Relaxed structures: CdSe/Hg0.5Zn0.5Te on ZnTe(001)

Each layer is strained to the substrate's lattice, and an alloy is one quasirandom cell.

Bulk Hg0.5Zn0.5Te, strained in its (001) plane (8 Hg, 16 Te and 8 Zn atoms), relaxed in r2SCAN+rVV10:
32
Lattice="8.6083 0 0 0 8.6083 0 0 0 13.1601" pbc="T T T"
Zn 4.338 4.339 0.761
Zn 8.576 4.34 0.759
Zn 4.338 8.575 0.757
Hg 8.56 8.561 0.754
Te 2.153 4.314 2.205
Te 2.258 0.006 2.329
Te 6.456 4.419 2.327
Te 6.334 8.495 2.459
Hg 2.207 2.207 4.05
Hg 6.422 2.196 4.029
Zn 6.407 6.407 4.045
Hg 2.195 6.419 4.065
Te 8.492 6.458 5.619
Te 0.006 2.154 5.761
Te 4.421 6.335 5.759
Te 4.317 2.258 5.891
Zn 4.34 4.338 7.465
Hg 8.561 4.355 7.481
Hg 4.357 8.561 7.455
Hg 8.56 8.561 7.473
Te 2.261 4.421 9.053
Te 6.334 4.313 9.179
Te 2.157 8.492 9.186
Te 6.454 0.003 9.321
Hg 2.194 2.193 10.754
Zn 6.409 2.203 10.753
Zn 2.202 6.409 10.761
Zn 6.417 6.417 10.761
Te 0.004 6.333 12.211
Te 8.494 2.262 12.334
Te 4.31 6.454 12.344
Te 4.419 2.155 12.46

A superlattice of the two layers (24 Cd, 12 Hg, 24 Se, 24 Te and 12 Zn atoms), relaxed in r2SCAN:
96
Lattice="8.6083 0 0 0 8.6083 0 0 0 38.201" pbc="T T T"
Cd 4.315 4.332 0.814
Cd 8.593 4.334 0.762
Cd 4.319 8.573 0.766
Cd 8.595 8.576 0.756
Se 2.138 4.329 2.313
Se 6.469 4.314 2.347
Se 2.15 8.584 2.294
Se 6.461 8.599 2.33
Cd 2.152 2.148 3.825
Cd 6.462 2.148 3.867
Cd 2.151 6.464 3.881
Cd 6.462 6.462 3.889
Se 0.014 2.154 5.392
Se 4.295 2.154 5.387
Se 0.005 6.459 5.421
Se 4.304 6.458 5.415
Cd 0.003 0.012 6.944
Cd 4.305 0.011 6.942
Cd 0.006 4.297 6.947
Cd 4.306 4.297 6.945
Se 2.153 0.005 8.48
Se 6.459 0.005 8.479
Se 2.155 4.306 8.488
Se 6.46 4.305 8.486
Cd 2.148 2.151 10.022
Cd 6.465 2.151 10.025
Cd 2.148 6.463 10.021
Cd 6.464 6.463 10.025
Se 4.304 2.138 11.548
Se 0.004 2.15 11.57
Se 0.005 6.465 11.574
Se 4.303 6.477 11.553
Cd 0.01 0.006 13.123
Cd 4.297 0.007 13.116
Cd 0.011 4.305 13.108
Cd 4.296 4.304 13.055
Se 6.454 0.01 14.65
Se 2.176 4.289 14.628
Se 6.435 4.3 14.597
Se 2.157 0.018 14.678
Cd 6.428 6.44 16.144
Cd 2.183 2.173 16.227
Cd 6.431 2.175 16.168
Cd 2.18 6.44 16.166
Se 8.599 6.344 17.647
Se 8.586 2.272 17.693
Se 4.314 6.459 17.746
Se 4.335 2.151 17.793
Zn 8.583 4.327 19.04
Zn 4.328 8.59 19.042
Zn 4.327 4.323 19.057
Hg 8.573 8.594 19.148
Te 2.149 4.32 20.512
Te 6.456 4.398 20.607
Te 2.284 0.009 20.659
Te 6.308 8.515 20.758
Hg 6.427 2.21 22.338
Zn 6.404 6.4 22.305
Hg 2.211 2.226 22.354
Hg 2.191 6.413 22.378
Te 8.475 6.449 23.907
Te 4.43 6.324 24.045
Te 0.008 2.146 24.062
Te 4.318 2.255 24.194
Hg 4.349 8.547 25.74
Zn 4.336 4.336 25.762
Hg 8.551 4.35 25.777
Hg 8.546 8.548 25.767
Te 2.257 4.419 27.343
Te 6.326 4.308 27.472
Te 2.151 8.484 27.474
Te 6.442 8.606 27.615
Hg 2.197 2.186 29.041
Zn 6.404 2.199 29.046
Zn 2.203 6.406 29.053
Zn 6.407 6.411 29.05
Te 8.607 6.315 30.486
Te 8.493 2.268 30.614
Te 4.307 6.447 30.641
Te 4.417 2.156 30.76
Zn 4.338 4.338 32.231
Zn 8.573 4.337 32.211
Zn 4.338 8.571 32.213
Hg 8.555 8.552 32.161
Te 2.143 4.319 33.665
Te 2.236 -0.001 33.752
Te 6.464 4.427 33.797
Te 6.356 8.483 33.892
Hg 2.177 2.191 35.478
Hg 6.453 2.18 35.459
Hg 2.167 6.436 35.513
Zn 6.447 6.423 35.515
Te 8.507 6.451 37.133
Te 0.008 2.154 37.235
Te 4.412 6.429 37.165
Te 4.313 2.17 37.271
